Relaxed point defects in CsZr2N3 (I4/mmm)

Each is one defect in a periodic cell, named by the atoms that it adds and removes. Nearby atoms may have rearranged, and its site needn't be the most stable one. Unless it was free, the lattice is the bulk crystal's, which may come from another functional.

One N vacancy (Cs9N26Zr18, charge +3), loosely relaxed in r2SCAN:
53
Lattice="-6.3758 -6.3758 -5.4901 -6.3758 6.3758 -5.4901 6.3758 -6.3758 -5.4901" pbc="T T T"
Zr -6.374 -6.371 -14.141
N -4.28 -6.379 -13.692
N -6.379 -4.282 -13.693
Zr -4.213 -4.211 -12.989
Cs -2.115 -6.377 -10.982
N -4.168 -4.166 -10.983
Cs -6.378 -2.11 -10.982
Cs -2.021 -2.024 -10.983
Zr -0.001 -8.491 -8.957
Zr 0.001 -4.26 -8.957
Zr -4.21 -4.209 -8.976
Zr -8.493 -0.001 -8.957
Zr -4.258 -0.002 -8.957
N -4.284 -6.376 -8.274
N -6.375 -4.283 -8.273
N -2.126 -8.507 -8.237
N 2.127 -8.505 -8.236
N -0.004 -6.377 -8.237
N -2.126 -4.253 -8.236
N 2.128 -4.253 -8.235
N -8.508 -2.127 -8.238
N -4.254 -2.127 -8.238
N -0.005 -2.097 -8.202
N -6.376 -0.003 -8.234
N -2.095 -0.004 -8.201
N -8.507 2.126 -8.238
N -4.254 2.127 -8.237
Zr -2.121 -6.378 -7.516
Zr 2.112 -6.378 -7.516
Zr -2.165 -2.166 -7.499
Zr 2.159 -2.166 -7.499
Zr -6.38 -2.118 -7.516
Zr -6.379 2.112 -7.516
Zr -2.169 2.162 -7.499
N -2.173 -6.377 -5.492
N 2.17 -6.378 -5.492
Cs -4.355 -4.353 -5.492
Cs 4.354 -4.354 -5.492
Cs 0 -4.27 -5.491
N -6.378 -2.17 -5.491
N -2.205 -2.207 -5.491
N 2.205 -2.209 -5.492
Cs -4.266 -0.001 -5.491
Cs -0.001 0 -5.493
N -6.378 2.167 -5.491
N -2.209 2.206 -5.492
Cs -4.358 4.353 -5.493
Zr -2.16 -2.162 -3.486
Zr 2.164 -2.164 -3.486
Zr -2.164 2.162 -3.486
N 0 -2.097 -2.782
N -2.098 -0.001 -2.783
Zr -0.002 -0.001 -2.333

One N vacancy (Cs9N26Zr18, charge +1), loosely relaxed in r2SCAN:
53
Lattice="-6.3758 -6.3758 -5.4901 -6.3758 6.3758 -5.4901 6.3758 -6.3758 -5.4901" pbc="T T T"
N -4.272 -6.378 -13.743
N -6.378 -4.272 -13.745
Zr -4.243 -4.242 -13.001
Cs -2.126 -6.377 -10.982
N -4.231 -4.23 -10.982
Cs -6.378 -2.125 -10.982
Cs -2.108 -2.109 -10.984
Zr -0.001 -8.498 -8.962
Zr 0 -4.256 -8.961
Zr -4.242 -4.242 -8.964
Zr -8.499 -0.001 -8.962
Zr -4.254 -0.002 -8.961
Zr 0 0.001 -8.89
N -0.003 -2.106 -8.253
N -2.105 -0.002 -8.251
N -2.127 -8.506 -8.237
N 2.127 -8.505 -8.236
N -4.274 -6.376 -8.224
N -0.003 -6.377 -8.237
N -6.376 -4.273 -8.222
N -2.127 -4.251 -8.236
N 2.127 -4.252 -8.236
N -8.506 -2.127 -8.238
N -4.251 -2.128 -8.238
N -6.377 -0.002 -8.236
N -8.506 2.126 -8.238
N -4.252 2.127 -8.237
Zr -2.125 -6.378 -7.512
Zr 2.118 -6.378 -7.512
Zr -6.379 -2.123 -7.512
Zr -2.133 -2.135 -7.51
Zr 2.13 -2.135 -7.511
Zr -6.378 2.118 -7.512
Zr -2.136 2.131 -7.511
N -2.133 -6.377 -5.492
N 2.129 -6.378 -5.491
Cs -4.267 -4.266 -5.491
Cs -0.001 -4.255 -5.491
Cs 4.264 -4.267 -5.492
N -6.378 -2.131 -5.492
N -2.143 -2.144 -5.491
N 2.141 -2.145 -5.492
Cs -4.254 -0.002 -5.492
Cs -0.001 0.001 -5.493
N -6.377 2.128 -5.491
N -2.146 2.142 -5.492
Cs -4.27 4.266 -5.492
Zr -2.132 -2.133 -3.473
Zr 2.132 -2.134 -3.473
Zr -2.134 2.132 -3.473
N 0 -2.106 -2.73
N -2.106 -0.001 -2.731
Zr 0 0 -2.094

One N vacancy (Cs9N26Zr18, charge +2, atomic moments summing to 0.4 μB), loosely relaxed in r2SCAN:
53
Lattice="-6.3758 -6.3758 -5.4901 -6.3758 6.3758 -5.4901 6.3758 -6.3758 -5.4901" pbc="T T T"
Zr -6.375 -6.375 -14.31
N -4.285 -6.379 -13.724
N -6.38 -4.286 -13.725
Zr -4.233 -4.231 -12.996
Cs -2.121 -6.377 -10.982
N -4.205 -4.203 -10.983
Cs -6.378 -2.119 -10.982
Cs -2.065 -2.065 -10.982
Zr 0 -8.497 -8.959
Zr 0.001 -4.255 -8.959
Zr -4.228 -4.229 -8.969
Zr -8.498 0 -8.959
Zr -4.253 -0.001 -8.959
N -2.126 -8.506 -8.237
N 2.128 -8.505 -8.236
N -4.289 -6.376 -8.243
N -0.004 -6.376 -8.238
N -6.375 -4.287 -8.241
N -2.126 -4.252 -8.236
N 2.128 -4.253 -8.236
N -8.507 -2.126 -8.238
N -4.253 -2.127 -8.238
N -0.004 -2.091 -8.233
N -6.375 -0.003 -8.236
N -2.09 -0.003 -8.232
N -8.507 2.127 -8.238
N -4.254 2.128 -8.237
Zr -2.126 -6.378 -7.515
Zr 2.118 -6.379 -7.515
Zr -6.379 -2.123 -7.515
Zr -2.148 -2.148 -7.505
Zr 2.142 -2.149 -7.506
Zr -6.379 2.118 -7.514
Zr -2.15 2.144 -7.506
N -2.152 -6.377 -5.492
N 2.148 -6.378 -5.491
Cs -4.312 -4.312 -5.492
Cs -0.001 -4.26 -5.491
Cs 4.31 -4.312 -5.492
N -6.378 -2.151 -5.492
N -2.171 -2.172 -5.491
N 2.17 -2.173 -5.492
Cs -4.259 -0.002 -5.491
Cs -0.001 0 -5.492
N -6.378 2.147 -5.491
N -2.174 2.171 -5.492
Cs -4.314 4.311 -5.492
Zr -2.144 -2.145 -3.478
Zr 2.146 -2.146 -3.479
Zr -2.145 2.146 -3.479
N -2.093 0 -2.75
N 0.001 -2.093 -2.749
Zr -0.002 -0.001 -2.164

One Zr vacancy (Cs9N27Zr17, charge -4), loosely relaxed in r2SCAN:
53
Lattice="-6.3758 -6.3758 -5.4901 -6.3758 6.3758 -5.4901 6.3758 -6.3758 -5.4901" pbc="T T T"
N -4.01 -6.378 -13.508
N -6.379 -4.012 -13.508
Zr -4.286 -4.283 -13.006
N -0.002 -8.548 -10.978
Cs -2.105 -6.377 -10.961
N -4.199 -4.197 -10.998
N 0 -4.208 -10.977
Cs -6.38 -2.103 -10.96
N -8.551 0 -10.977
N -4.206 -0.002 -10.978
Cs -1.942 -1.944 -10.855
Zr -4.221 -8.529 -8.982
Zr -4.222 -4.221 -8.982
Zr 0 -8.488 -8.905
Zr 0.003 -4.264 -8.905
Zr -8.487 0.001 -8.905
Zr -4.262 -0.001 -8.905
N -4.196 -6.376 -8.373
N -6.376 -4.196 -8.373
N -2.145 -8.473 -8.253
N 2.149 -8.475 -8.251
N -2.146 -4.283 -8.255
N 2.149 -4.283 -8.252
N -8.476 -2.146 -8.253
N -4.285 -2.146 -8.256
N -8.475 2.147 -8.253
N -4.284 2.148 -8.254
N -0.003 -6.375 -8.154
N -6.374 -0.002 -8.152
N -0.004 -2.365 -8.016
N -2.365 -0.003 -8.015
Zr -2.16 -6.377 -7.517
Zr 2.152 -6.38 -7.518
Zr -6.38 -2.158 -7.518
Zr -2.098 -2.1 -7.516
Zr 2.093 -2.098 -7.516
Zr -2.099 2.093 -7.517
Zr -6.379 2.153 -7.518
Cs -0.004 -0.004 -5.74
Cs -0.002 -4.274 -5.471
N -2.182 -2.184 -5.508
N 2.18 -2.182 -5.509
Cs -4.272 -0.004 -5.47
N -2.182 2.179 -5.509
Cs -4.445 -4.44 -5.359
Cs 4.436 -4.439 -5.361
Cs -4.441 4.435 -5.36
Zr -2.152 -2.155 -3.491
Zr -2.153 2.154 -3.493
N 0.001 -2.185 -2.884
N -2.186 0 -2.886
Zr -0.004 -0.003 -2.306
N -0.006 -0.004 -0.47

One Zr vacancy (Cs9N27Zr17, charge -3, atomic moments summing to 0.7 μB), loosely relaxed in r2SCAN:
53
Lattice="-6.3758 -6.3758 -5.4901 -6.3758 6.3758 -5.4901 6.3758 -6.3758 -5.4901" pbc="T T T"
N -4.011 -6.381 -13.517
N -6.383 -4.011 -13.517
Zr -4.292 -4.291 -13.008
N -0.006 -8.558 -10.981
Cs -2.106 -6.38 -10.959
N -4.211 -4.21 -10.996
Cs -6.381 -2.107 -10.958
N -8.558 -0.006 -10.982
Cs -2.02 -2.02 -10.877
Zr -4.211 -8.538 -8.985
Zr -4.219 -4.22 -8.981
Zr 0.001 -8.488 -8.907
Zr 0.001 -4.264 -8.907
Zr -8.488 0.001 -8.907
Zr -4.264 -0.001 -8.907
N -2.151 -8.473 -8.26
N 2.153 -8.471 -8.257
N -4.233 -6.379 -8.341
N -2.151 -4.287 -8.259
N 2.154 -4.284 -8.259
N -6.378 -4.233 -8.337
N -8.474 -2.151 -8.26
N -4.289 -2.151 -8.261
N -8.471 2.152 -8.258
N -4.285 2.153 -8.261
N -0.004 -6.376 -8.139
N -6.375 -0.003 -8.138
N -0.001 -2.365 -8.026
N -2.365 0 -8.024
Zr -2.152 -6.379 -7.516
Zr 2.142 -6.377 -7.516
Zr -6.381 -2.151 -7.516
Zr -2.091 -2.091 -7.517
Zr 2.094 -2.099 -7.515
Zr -6.378 2.144 -7.516
Zr -2.101 2.095 -7.514
Cs -0.004 -0.003 -5.759
N 2.177 -6.372 -5.491
Cs 0 -4.271 -5.469
N -2.169 -2.169 -5.504
N 2.194 -2.195 -5.506
Cs -4.272 -0.001 -5.469
N -6.371 2.178 -5.491
N -2.197 2.194 -5.505
Cs -4.364 -4.364 -5.383
Cs 4.441 -4.443 -5.38
Cs -4.442 4.442 -5.38
Zr -2.156 -2.157 -3.489
Zr -2.162 2.163 -3.493
N -2.151 0.003 -2.851
N 0.005 -2.149 -2.847
Zr -0.004 -0.004 -2.37
N -0.004 -0.004 -0.397

One interstitial N atom (Cs9N28Zr18, charge +1), loosely relaxed in r2SCAN:
55
Lattice="-6.3758 -6.3758 -5.4901 -6.3758 6.3758 -5.4901 6.3758 -6.3758 -5.4901" pbc="T T T"
N -6.4 -4.267 -13.724
N -4.266 -6.362 -13.639
Zr -4.267 -4.234 -12.993
Cs -2.209 -10.508 -10.97
N -0.02 -8.481 -10.972
Cs -2.156 -6.362 -10.97
N -8.502 -4.227 -10.971
N -4.293 -4.232 -10.973
N -0.029 -4.239 -10.97
Cs -2.214 -2.215 -10.974
Cs -6.395 -2.086 -10.972
Zr -4.269 -4.236 -8.953
Zr -0.023 -8.472 -8.947
Zr -0.025 -4.249 -8.946
Zr -8.54 0.015 -8.947
Zr -4.257 0.017 -8.946
Zr -0.022 0.015 -8.818
N -4.271 -6.361 -8.304
N -2.145 -8.487 -8.23
N 2.101 -8.486 -8.229
N -0.024 -6.36 -8.226
N -6.396 -4.269 -8.213
N -2.147 -4.235 -8.228
N 2.102 -4.235 -8.232
N -8.523 -2.11 -8.225
N -4.277 -2.11 -8.226
N -0.025 -2.077 -8.237
N -6.398 0.016 -8.225
N -8.523 2.143 -8.226
N -4.277 2.143 -8.222
N -2.151 0.016 -8.147
Zr -2.164 -6.361 -7.505
Zr 2.119 -6.358 -7.505
Zr -6.398 -2.096 -7.507
Zr -2.155 -2.109 -7.501
Zr 2.108 -2.112 -7.501
Zr -6.4 2.128 -7.504
Zr -2.154 2.141 -7.5
N -5.766 -6.365 -5.483
N -2.195 -6.362 -5.481
N 2.15 -6.358 -5.48
N 5.72 -6.36 -5.479
Cs -0.025 -4.257 -5.481
Cs -4.209 -4.131 -5.48
N -2.131 -2.113 -5.482
N 2.083 -2.121 -5.482
Cs -4.269 0.02 -5.482
Cs -0.025 0.015 -5.476
Cs -4.208 4.159 -5.484
Zr -2.154 -2.107 -3.461
Zr 2.108 -2.111 -3.462
Zr -2.151 2.14 -3.461
N -2.155 0.017 -2.813
N -0.022 -2.079 -2.726
Zr -0.021 0.013 -2.141

One interstitial N atom (Cs9N28Zr18, charge +3), relaxed in r2SCAN:
55
Lattice="-6.3758 -6.3758 -5.4901 -6.3758 6.3758 -5.4901 6.3758 -6.3758 -5.4901" pbc="T T T"
Zr -6.339 -6.352 -14.485
N -6.356 -4.247 -13.771
N -4.251 -6.383 -13.749
Zr -4.231 -4.25 -13.056
Zr -4.243 -8.486 -13.013
Cs -2.129 -6.472 -11.064
Cs -2.128 -2.037 -11.057
Cs -2.123 -10.625 -10.999
Cs -6.363 -6.365 -11.007
N -8.499 -4.248 -11.024
N -4.301 -4.248 -11.012
Cs -6.363 -2.131 -11.009
N -8.501 -0.108 -10.998
N -2.123 -4.271 -9.442
Zr 0.039 -8.519 -8.994
Zr -8.499 -4.247 -9
Zr -4.458 -4.247 -8.999
Zr 0.213 -4.247 -9
Zr -8.501 -0.029 -8.979
Zr -4.286 0.026 -8.995
N 2.125 -8.494 -8.259
N -4.223 -6.334 -8.251
N -0.031 -6.331 -8.25
N -6.421 -4.252 -8.265
N 2.177 -4.252 -8.266
N -4.225 -2.161 -8.253
N -0.031 -2.163 -8.254
N -6.372 -0.007 -8.261
N -8.504 2.128 -8.294
N -4.275 2.129 -8.28
N -2.124 -8.521 -8.228
N -2.122 -4.243 -8.237
N -8.503 -2.126 -8.244
N -2.125 0.021 -8.225
Zr -6.399 2.127 -7.569
Zr -2.126 -6.567 -7.496
Zr 2.135 -6.389 -7.52
Zr -6.388 -2.11 -7.52
Zr -2.126 -1.933 -7.493
Zr -2.125 2.127 -7.535
N -6.353 -6.351 -5.511
N 2.101 -6.35 -5.512
Cs -4.209 -4.248 -5.539
Cs -0.039 -4.248 -5.541
N -6.35 -2.146 -5.512
N 2.098 -2.147 -5.515
N -2.125 -2.016 -5.507
Cs -4.262 0.009 -5.518
N -6.327 2.126 -5.524
Cs -4.264 4.245 -5.519
Zr -2.125 -2.091 -3.488
Zr 2.088 -2.145 -3.506
N 0.004 -2.118 -2.77
N -2.127 0.004 -2.75
Zr -0.014 -0.013 -2.029

One interstitial N atom (Cs9N28Zr18, charge -1), loosely relaxed in r2SCAN:
55
Lattice="-6.3758 -6.3758 -5.4901 -6.3758 6.3758 -5.4901 6.3758 -6.3758 -5.4901" pbc="T T T"
Zr -6.372 -6.375 -14.385
N -4.231 -6.378 -13.657
N -6.378 -4.271 -13.741
Zr -4.251 -8.492 -13.015
Zr -4.25 -4.264 -13.015
Cs -2.204 -10.516 -10.98
Cs -2.129 -6.377 -10.98
N -8.473 -4.267 -10.979
N -4.279 -4.266 -10.981
Cs -2.202 -2.238 -10.981
Cs -6.376 -2.116 -10.98
N -12.085 -0.002 -10.981
N -4.235 -0.002 -10.98
N -0.667 0.001 -10.978
Zr -4.247 -8.488 -8.946
Zr 0.002 -8.501 -8.944
Zr -4.247 -4.263 -8.946
Zr 0.003 -4.25 -8.943
Zr -8.507 0 -8.943
Zr -4.242 0 -8.941
N -4.235 -6.376 -8.308
N -2.121 -8.503 -8.237
N 2.123 -8.503 -8.235
N -0.003 -6.376 -8.243
N -6.373 -4.274 -8.221
N -2.12 -4.253 -8.236
N 2.124 -4.253 -8.235
N -8.499 -2.125 -8.235
N -4.256 -2.126 -8.234
N -0.003 -2.105 -8.248
N -6.373 -0.002 -8.227
N -2.142 -0.002 -8.162
N -8.499 2.125 -8.235
N -4.255 2.125 -8.233
Zr -2.135 -6.378 -7.528
Zr 2.131 -6.378 -7.527
Zr -6.378 -2.128 -7.527
Zr -2.129 -2.115 -7.523
Zr -6.377 2.124 -7.526
Zr -2.129 2.11 -7.524
N -2.141 -6.377 -5.49
Cs 0.001 -4.263 -5.489
Cs -4.173 -4.141 -5.489
N -6.376 -2.124 -5.49
N -2.096 -2.112 -5.488
N 2.096 -2.111 -5.49
Cs -4.246 -0.002 -5.489
Cs -0.001 0 -5.489
N -6.376 2.122 -5.49
Cs -4.173 4.138 -5.49
Zr -2.126 -2.114 -3.454
Zr -2.125 2.113 -3.455
N -2.145 0 -2.812
N 0.002 -2.107 -2.729
Zr -0.003 -0.003 -2.085

One interstitial N atom (Cs9N28Zr18, charge +2, atomic moments summing to 0.7 μB), loosely relaxed in r2SCAN:
55
Lattice="-6.3758 -6.3758 -5.4901 -6.3758 6.3758 -5.4901 6.3758 -6.3758 -5.4901" pbc="T T T"
Zr -6.35 -6.358 -14.5
N -4.25 -6.383 -13.765
N -6.36 -4.248 -13.778
Zr -4.251 -4.249 -13.065
Zr -4.237 -8.479 -13.025
Zr -8.5 -4.247 -13.038
Cs -2.127 -6.397 -11.064
Cs -2.126 -2.108 -11.057
Cs -6.374 -6.371 -11.015
N -4.324 -4.25 -11.039
N -8.504 -4.246 -11.027
Cs -6.372 -2.126 -11.018
N -8.507 -0.087 -11.006
N -2.127 -4.273 -9.161
Zr 0.028 -8.513 -9.006
Zr -8.5 -4.247 -9.012
Zr -4.43 -4.249 -9.03
Zr 0.18 -4.248 -8.998
Zr -8.501 -0.022 -8.984
Zr -4.271 0.017 -9.003
N -2.124 -8.525 -8.267
N 2.128 -8.492 -8.271
N -4.235 -6.349 -8.264
N -0.013 -6.347 -8.258
N -6.409 -4.25 -8.287
N 2.159 -4.251 -8.284
N -8.501 -2.126 -8.259
N -4.233 -2.148 -8.267
N -0.017 -2.149 -8.261
N -6.371 -0.007 -8.275
N -2.123 0.029 -8.264
N -8.496 2.125 -8.299
N -4.272 2.13 -8.282
N -2.109 -4.242 -7.9
Zr -6.381 2.124 -7.583
Zr -2.126 -6.535 -7.51
Zr 2.141 -6.395 -7.529
Zr -6.387 -2.108 -7.532
Zr -2.127 -1.96 -7.501
N -6.369 -6.369 -5.528
N 2.118 -6.368 -5.521
Cs -0.027 -4.251 -5.541
Cs -4.227 -4.249 -5.543
Cs 4.248 -4.247 -5.53
N -6.362 -2.128 -5.524
N 2.113 -2.128 -5.527
N -2.132 -2.038 -5.509
Cs -4.257 0.012 -5.526
N -6.322 2.125 -5.532
Cs -4.257 4.245 -5.524
Zr -2.122 -2.102 -3.488
Zr 2.102 -2.133 -3.519
N 0.006 -2.123 -2.782
N -2.128 0.005 -2.769
Zr -0.016 -0.017 -2.047

One interstitial Cs atom (Cs10N27Zr18, charge +1), loosely relaxed in r2SCAN:
55
Lattice="-6.3758 -6.3758 -5.4901 -6.3758 6.3758 -5.4901 6.3758 -6.3758 -5.4901" pbc="T T T"
Zr -6.344 -6.367 -14.441
N -6.39 -4.26 -13.762
N -4.271 -6.389 -13.699
Zr -4.335 -4.265 -13.01
Cs -2.133 -1.161 -11.171
Cs -2.135 -6.839 -11.054
Cs -2.136 -10.57 -10.993
N -4.582 -4.334 -11.013
Cs -10.593 -2.116 -10.98
Cs -6.435 -2.112 -10.982
N -8.514 -0.041 -10.921
Cs -2.147 -3.924 -10.449
Zr -0.008 -8.53 -8.954
Zr -4.3 0.009 -8.951
Zr -4.445 -4.268 -8.917
Zr 0.147 -4.265 -8.903
Zr -8.513 0.011 -8.919
N -2.133 -8.532 -8.282
N -4.268 -6.36 -8.259
N -0.003 -6.374 -8.259
N -4.258 -2.154 -8.268
N -0.009 -2.145 -8.272
N -2.133 0.013 -8.277
N -4.255 2.117 -8.27
N 2.105 -8.502 -8.203
N -6.399 -4.257 -8.227
N 2.12 -4.257 -8.219
N -8.513 -2.135 -8.198
N -6.369 -0.017 -8.207
N -8.511 2.11 -8.145
N -2.094 -4.286 -7.833
Zr -6.314 -6.391 -7.53
Zr 2.036 -6.387 -7.529
Zr -2.136 -2.166 -7.453
Zr -6.372 -2.126 -7.517
Zr 2.095 -2.129 -7.516
Zr -6.32 2.111 -7.515
Zr -2.135 2.1 -7.528
Zr -2.135 -6.346 -7.445
N -6.204 -6.266 -5.494
N 1.935 -6.268 -5.494
Cs -4.204 -4.231 -5.453
N -6.333 -2.184 -5.495
N 2.062 -2.183 -5.492
Cs -4.216 -0.066 -5.495
Cs -0.064 -0.073 -5.498
N -6.084 2.044 -5.522
N -2.136 2.106 -5.499
Cs -0.065 -4.229 -5.431
N -2.14 -2.109 -5.439
Zr 2.116 -2.155 -3.463
Zr -2.139 2.101 -3.487
Zr -2.138 -2.139 -3.436
N -2.138 0.032 -2.794
N 0.008 -2.122 -2.711

One interstitial Cs atom (Cs10N27Zr18, charge +2, atomic moments summing to 0.7 μB), loosely relaxed in r2SCAN:
55
Lattice="-6.3758 -6.3758 -5.4901 -6.3758 6.3758 -5.4901 6.3758 -6.3758 -5.4901" pbc="T T T"
Zr -6.33 -6.364 -14.435
N -4.263 -6.387 -13.7
N -6.367 -4.257 -13.729
Zr -4.331 -4.269 -13.055
Cs -2.131 -1.15 -11.079
Cs -2.133 -10.562 -10.98
Cs -2.133 -6.919 -11.018
N -4.552 -4.335 -10.982
Cs -10.6 -2.121 -10.972
Cs -6.427 -2.111 -10.972
N -8.514 -0.056 -10.942
Cs -2.154 -3.966 -10.714
Zr 0.009 -8.526 -8.945
Zr -4.392 -4.268 -8.856
Zr 0.108 -4.265 -8.854
Zr -8.511 -0.009 -8.937
Zr -4.31 0.014 -8.945
N -2.132 -8.538 -8.283
N -4.252 -2.146 -8.268
N -0.019 -2.141 -8.266
N -2.132 0.027 -8.263
N 2.119 -8.51 -8.188
N -4.265 -6.372 -8.24
N -0.007 -6.377 -8.241
N -6.37 -4.259 -8.216
N 2.102 -4.259 -8.216
N -8.512 -2.151 -8.183
N -6.374 -0.013 -8.209
N -8.51 2.105 -8.23
N -4.283 2.12 -8.237
N -2.118 -4.281 -7.974
Zr -6.329 2.108 -7.563
Zr -6.316 -6.383 -7.514
Zr -2.137 -6.367 -7.463
Zr 2.039 -6.378 -7.513
Zr -6.363 -2.134 -7.508
Zr -2.138 -2.139 -7.475
Zr 2.088 -2.138 -7.508
Zr -2.137 2.102 -7.514
N -6.192 -6.25 -5.483
N 1.926 -6.247 -5.483
Cs -4.176 -4.225 -5.457
Cs -0.097 -4.227 -5.451
N -6.302 -2.195 -5.484
N 2.033 -2.198 -5.483
N -2.139 -2.059 -5.458
Cs -0.05 -0.05 -5.488
Cs -4.227 -0.042 -5.487
N -6.125 2.045 -5.489
N -2.135 2.109 -5.489
Zr 2.101 -2.153 -3.455
Zr -2.136 2.102 -3.476
Zr -2.136 -2.113 -3.448
N -2.136 0.037 -2.756
N -0.007 -2.133 -2.701

One interstitial Zr atom (Cs9N27Zr19, charge +4), loosely relaxed in r2SCAN:
55
Lattice="-6.3758 -6.3758 -5.4901 -6.3758 6.3758 -5.4901 6.3758 -6.3758 -5.4901" pbc="T T T"
Zr -6.331 -6.358 -14.418
N -4.221 -6.42 -13.719
N -6.325 -4.266 -13.722
Zr -4.228 -4.372 -13.041
N -4.229 -8.516 -10.955
N -0.034 -8.514 -10.952
Cs -6.354 -6.377 -10.955
Cs -2.105 -6.381 -10.955
N -4.223 -4.204 -10.957
Cs -6.929 -2.144 -10.95
Cs -1.526 -2.138 -10.957
N -4.228 -0.081 -10.955
Zr -4.22 -2.144 -10.948
Zr -4.226 -8.519 -8.945
Zr -0.047 -8.516 -8.921
Zr -4.222 -4.373 -8.867
Zr 0.041 -4.294 -8.931
Zr -8.492 0.018 -8.924
Zr -4.222 0.098 -8.866
N -4.214 -2.14 -8.734
N -2.08 -8.517 -8.207
N -4.226 -6.418 -8.192
N 0.049 -6.387 -8.232
N -6.316 -4.268 -8.18
N -2.122 -4.271 -8.182
N 2.155 -4.242 -8.23
N -8.459 -2.14 -8.202
N -0.001 -2.139 -8.204
N -6.315 -0.016 -8.181
N -2.122 -0.011 -8.188
N -8.503 2.109 -8.233
N -4.226 2.137 -8.187
N 2.155 -8.517 -7.697
Zr 2.146 -6.288 -7.55
Zr -6.335 -6.358 -7.487
Zr -2.119 -6.362 -7.484
Zr -6.429 -2.142 -7.491
Zr -2.042 -2.137 -7.494
Zr 2.146 -2.145 -7.474
Zr -6.341 2.08 -7.487
Zr -2.115 2.078 -7.486
N -6.287 -6.329 -5.462
N -2.166 -6.331 -5.459
Cs 0.026 -4.269 -5.461
Cs 4.267 -4.271 -5.463
Cs -4.228 -4.203 -5.466
N -2.054 -2.136 -5.462
Cs -4.222 -0.071 -5.465
N -6.293 2.048 -5.464
N -2.163 2.049 -5.462
Cs -4.235 4.231 -5.463
Zr -2.028 -2.138 -3.433
Zr -2.114 2.078 -3.439
N 0.009 -2.14 -2.723
N -2.127 -0.01 -2.741

N in place of one Cs atom (Cs8N28Zr18, charge +2), loosely relaxed in r2SCAN:
54
Lattice="-6.3758 -6.3758 -5.4901 -6.3758 6.3758 -5.4901 6.3758 -6.3758 -5.4901" pbc="T T T"
Zr -6.327 -6.332 -14.451
N -4.247 -6.383 -13.744
N -6.386 -4.248 -13.747
Zr -4.295 -4.291 -12.97
Cs -2.179 -6.402 -10.983
N -4.244 -4.24 -10.983
Cs -6.404 -2.179 -10.983
Cs -2.108 -2.102 -10.986
Zr -0.022 -8.515 -8.96
Zr -4.297 -4.294 -8.994
Zr 0.011 -4.304 -8.978
Zr -8.517 -0.019 -8.961
Zr -4.308 0.014 -8.975
N -2.13 -4.228 -8.252
N -4.23 -2.128 -8.252
N -0.031 -2.136 -8.327
N -2.133 -0.03 -8.319
N -2.144 -8.52 -8.232
N 2.141 -8.503 -8.224
N -4.255 -6.382 -8.226
N -0.024 -6.386 -8.244
N -6.384 -4.253 -8.221
N 2.108 -4.269 -8.244
N -8.52 -2.145 -8.236
N -6.388 -0.019 -8.244
N -8.507 2.146 -8.228
N -4.271 2.109 -8.244
Zr -2.107 -2.107 -7.8
Zr -2.147 -6.403 -7.518
Zr 2.073 -6.365 -7.507
Zr -6.332 -6.332 -7.509
Zr -6.404 -2.145 -7.517
Zr 2.092 -2.112 -7.513
Zr -6.369 2.08 -7.511
Zr -2.113 2.092 -7.515
N -0.836 -0.768 -5.859
N -2.145 -6.372 -5.494
N 2.041 -6.352 -5.496
N -6.292 -6.296 -5.486
Cs -0.055 -4.225 -5.5
Cs 4.215 -4.249 -5.489
Cs -4.14 -4.137 -5.494
N -6.377 -2.145 -5.494
N 2.015 -2.115 -5.497
N -1.586 -1.553 -5.47
Cs -4.244 -0.048 -5.499
N -2.111 2.004 -5.496
N -6.358 2.051 -5.501
Cs -4.245 4.217 -5.491
Zr 2.081 -2.109 -3.48
Zr -2.111 2.08 -3.475
Zr -2.099 -2.092 -3.184
N -0.031 -2.13 -2.676
N -2.134 -0.028 -2.671

N in place of one Cs atom (Cs8N28Zr18, charge -2, atomic moments summing to 1.3 μB), loosely relaxed in r2SCAN:
54
Lattice="-6.3758 -6.3758 -5.4901 -6.3758 6.3758 -5.4901 6.3758 -6.3758 -5.4901" pbc="T T T"
N -4.27 -6.409 -13.794
N -6.419 -4.272 -13.808
Zr -4.33 -4.331 -13.046
N -0.043 -8.506 -10.984
Cs -2.191 -6.418 -10.985
N -4.999 -4.914 -10.986
N -0.035 -4.306 -10.985
N -3.924 -4.016 -10.985
Cs -6.4 -2.201 -10.984
Cs -2.069 -2.076 -10.983
N -8.501 -0.051 -10.984
N -4.3 -0.042 -10.985
Zr -0.035 -8.531 -8.959
Zr -8.522 -0.034 -8.958
Zr -4.329 -4.329 -8.924
Zr -0.033 -4.289 -8.95
Zr -4.284 -0.04 -8.95
Zr -0.028 -0.026 -8.938
N 2.089 -8.55 -8.257
N -0.032 -2.167 -8.271
N -2.165 -0.037 -8.267
N -8.536 2.087 -8.273
N -2.16 -8.541 -8.239
N -4.274 -6.406 -8.175
N -0.035 -6.409 -8.24
N -6.415 -4.274 -8.159
N -2.158 -4.292 -8.206
N 2.096 -4.285 -8.235
N -8.541 -2.161 -8.237
N -4.289 -2.173 -8.221
N -6.403 -0.038 -8.24
N -4.283 2.092 -8.243
Zr -2.151 -6.414 -7.52
Zr 2.086 -6.418 -7.529
Zr -6.415 -2.158 -7.52
Zr -2.132 -2.141 -7.513
Zr 2.065 -2.137 -7.516
Zr -6.412 2.084 -7.529
Zr -2.137 2.063 -7.515
Cs -4.265 -4.267 -5.494
Cs -0.029 -4.254 -5.495
Cs 4.212 -4.278 -5.493
N 2.085 -2.15 -5.493
N -2.131 -2.139 -5.495
Cs -4.245 -0.037 -5.495
N -2.153 2.086 -5.493
Cs -4.275 4.208 -5.494
Zr -2.128 -2.137 -3.478
Zr 2.068 -2.134 -3.472
Zr -2.133 2.065 -3.471
N -0.028 -2.17 -2.719
N -2.171 -0.034 -2.72
Zr -0.033 -0.03 -2.049
N -0.002 -0.005 -0.004
